Relaxed crystal structures

Sc4N2S3 (C2/m), relaxed in r2SCAN+rVV10:
{"group": "C2/m", "cell": {"a": 12.056, "b": 3.573, "c": 9.142, "beta": 127.84}, "sites": [["Sc", "4i", 0.2347, 0, 0.351], ["Sc", "4i", 0.4378, 0, 0.1504], ["N", "4i", 0.3599, 0, 0.635], ["S", "2a", 0, 0, 0], ["S", "4i", 0.1738, 0, 0.7795]]}

Y4N2S3 (C2/m), relaxed in r2SCAN+rVV10:
{"group": "C2/m", "cell": {"a": 12.879, "b": 3.821, "c": 9.831, "beta": 128.55}, "sites": [["Y", "4i", 0.2408, 0, 0.352], ["Y", "4i", 0.4363, 0, 0.1449], ["N", "4i", 0.3566, 0, 0.6393], ["S", "2a", 0, 0, 0], ["S", "4i", 0.1728, 0, 0.7823]]}

Lu4N2Se3 (C2/m), relaxed in r2SCAN+rVV10:
{"group": "C2/m", "cell": {"a": 12.926, "b": 3.808, "c": 9.928, "beta": 129.08}, "sites": [["Lu", "4i", 0.239, 0, 0.3581], ["Lu", "4i", 0.4414, 0, 0.1526], ["N", "4i", 0.3546, 0, 0.6366], ["Se", "2a", 0, 0, 0], ["Se", "4i", 0.1691, 0, 0.7732]]}

Y4N2S3 (P-3m1), relaxed in r2SCAN+rVV10:
{"group": "P-3m1", "cell": {"a": 3.714, "c": 15.002}, "sites": [["S", "1a", 0, 0, 0], ["Y", "2d", "1/3", "2/3", 0.1236], ["N", "2d", "2/3", "1/3", 0.1934], ["Y", "2c", 0, 0, 0.3067], ["S", "2d", "1/3", "2/3", 0.3998]]}

Ca3N2H4 (R-3m), relaxed in r2SCAN+rVV10:
{"group": "R-3m", "cell": {"a": 3.79, "c": 25.386}, "sites": [["Ca", "3a", 0, 0, 0], ["Ca", "6c", 0, 0, 0.2294], ["N", "6c", 0, 0, 0.3869], ["H", "6c", 0, 0, 0.4274], ["H", "6c", 0, 0, 0.1376]]}

Ba3N2H4 (R-3m), relaxed in r2SCAN+rVV10:
{"group": "R-3m", "cell": {"a": 4.366, "c": 29.276}, "sites": [["Ba", "3a", 0, 0, 0], ["Ba", "6c", 0, 0, 0.2291], ["N", "6c", 0, 0, 0.3862], ["H", "6c", 0, 0, 0.4215], ["H", "6c", 0, 0, 0.1369]]}

Y4N2S3 (R-3m), relaxed in r2SCAN:
{"group": "R-3m", "cell": {"a": 3.919, "c": 41.265}, "sites": [["S", "3a", 0, 0, 0], ["Y", "6c", 0, 0, 0.2915], ["S", "6c", 0, 0, 0.4088], ["Y", "6c", 0, 0, 0.1358], ["N", "6c", 0, 0, 0.1909]]}

In4N2S3 (C2/m), relaxed in r2SCAN+rVV10:
{"group": "C2/m", "cell": {"a": 12.508, "b": 3.714, "c": 9.513, "beta": 128.94}, "sites": [["In", "4i", 0.222, 0, 0.3464], ["In", "4i", 0.4222, 0, 0.1361], ["N", "4i", 0.3667, 0, 0.6382], ["S", "2a", 0, 0, 0], ["S", "4i", 0.1881, 0, 0.7973]]}
